Relaxed structures: Fm-3m ThN(110) on Im-3m W(110)

3 cells of ThN(110) on 8 of W(110), with [1-1-2] along [001]; the film is strained by +0.0% and +0.0% in the plane and +0.1% along its normal. The learned potential PET-MAD placed the film on the substrate, for up to three pairs of terminations. DFT then relaxed up to 6 Å on each side of the interface, with the rest of the substrate held and the rest of the film rigid, and the same atoms of each slab alone.

The interface (21 N, 21 Th and 48 W atoms), relaxed in r2SCAN+rVV10:
90
Lattice="3.6475 5.1584 0 -7.295 5.1584 0 0 0 38.4" pbc="T T F"
W -1.823 1.292 7.2
W 0.913 1.292 7.2
W -5.47 3.871 7.2
W -2.735 3.872 7.2
W 0.001 3.871 7.2
W 2.737 3.871 7.2
W -3.647 6.451 7.2
W -0.911 6.451 7.2
W 0.001 0.001 9.352
W -3.646 2.58 9.352
W -0.911 2.58 9.352
W 1.825 2.581 9.352
W -4.558 5.16 9.352
W -1.823 5.16 9.352
W 0.913 5.16 9.352
W -2.734 7.739 9.352
W -1.824 1.29 11.58
W 0.912 1.29 11.58
W -5.471 3.869 11.58
W -2.736 3.869 11.58
W 0 3.869 11.58
W 2.736 3.869 11.58
W -3.647 6.448 11.58
W -0.912 6.448 11.58
W -3.648 2.579 13.834
W -0.916 2.582 13.813
W 1.823 2.579 13.83
W -4.558 5.158 13.819
W -1.824 5.158 13.809
W 0.91 5.158 13.819
W 3.647 5.158 13.796
W -2.732 7.734 13.813
W 0.867 1.267 16.026
W -2.715 3.872 16.049
W -0.057 3.884 16.049
W -3.592 6.431 16.049
W -0.933 6.443 16.049
W -4.516 9.049 16.026
W -1.788 1.292 16.064
W -1.861 9.024 16.064
W 1.823 2.579 18.002
W 0.916 5.095 18.111
W -4.565 5.22 18.112
W 0 7.736 18.136
W -0.942 2.521 18.445
W -2.706 7.791 18.444
W -1.825 5.157 18.671
W -3.646 10.315 18.839
N -0.546 1.564 20.378
N -3.099 8.742 20.377
Th -4.307 4.284 20.695
N -1.823 5.153 20.655
Th 0.661 6.016 20.693
Th -5.469 7.731 20.663
Th -1.194 3.411 22.308
Th -2.451 6.891 22.31
N 0.003 7.729 22.327
Th -3.646 10.309 22.313
N 1.202 4.279 22.398
N -4.847 6.023 22.397
N -0.603 1.693 24.145
N -1.823 5.151 24.062
N -3.043 8.609 24.146
Th -4.247 4.294 24.192
Th 0.6 6.009 24.191
Th -5.471 7.731 24.183
Th -1.216 3.432 25.997
N 1.216 4.292 25.997
N -4.863 6.011 25.997
Th -2.431 6.871 25.997
N 0 7.73 25.997
Th -3.647 10.31 25.997
N -0.602 1.713 27.741
N -1.818 5.152 27.741
N -3.034 8.591 27.741
Th -4.255 4.295 27.758
Th 0.609 6.015 27.758
Th -5.471 7.734 27.758
Th -1.21 3.432 29.621
Th -2.426 6.87 29.621
Th -3.642 10.309 29.621
N -3.643 2.577 29.733
N 1.221 4.296 29.733
N -4.858 6.015 29.733
N -0.604 1.712 31.068
N -1.82 5.15 31.068
N -3.036 8.589 31.068
Th -4.25 4.295 31.316
Th 0.614 6.014 31.316
Th -5.465 7.734 31.316

The strained slab of Fm-3m ThN(110) alone (21 N and 21 Th atoms), relaxed in r2SCAN+rVV10:
42
Lattice="3.6475 5.1584 0 -7.295 5.1584 0 0 0 24" pbc="T T F"
Th 1.71 2.533 6.511
Th -4.37 4.252 6.511
Th 0.494 5.972 6.511
N -0.344 1.813 6.858
N -1.56 5.252 6.858
N -2.776 8.691 6.858
N 1.206 4.279 8.179
N -4.873 5.998 8.179
N -0.01 7.718 8.179
Th -1.24 3.423 8.379
Th 3.623 5.143 8.379
Th -2.456 6.862 8.379
N -0.625 1.707 10.178
Th -4.254 4.287 10.197
N -1.841 5.146 10.179
Th 0.61 6.006 10.197
Th -5.47 7.726 10.197
N -3.057 8.585 10.178
Th -1.22 3.426 12.021
N 1.211 4.286 12.021
N -4.868 6.006 12.021
Th -2.436 6.865 12.021
N -0.004 7.725 12.021
Th -3.652 10.304 12.021
N -0.607 1.708 13.764
Th -4.26 4.29 13.781
N -1.823 5.146 13.764
Th 0.604 6.009 13.781
Th -5.475 7.729 13.781
N -3.039 8.585 13.764
Th -1.215 3.426 15.645
Th -2.431 6.865 15.645
Th -3.646 10.304 15.645
N 1.216 4.29 15.756
N -4.863 6.01 15.756
N 0 7.729 15.756
N -0.609 1.706 17.091
N -1.825 5.145 17.091
N -3.041 8.584 17.091
Th -4.254 4.29 17.339
Th 0.609 6.009 17.339
Th -5.47 7.729 17.339
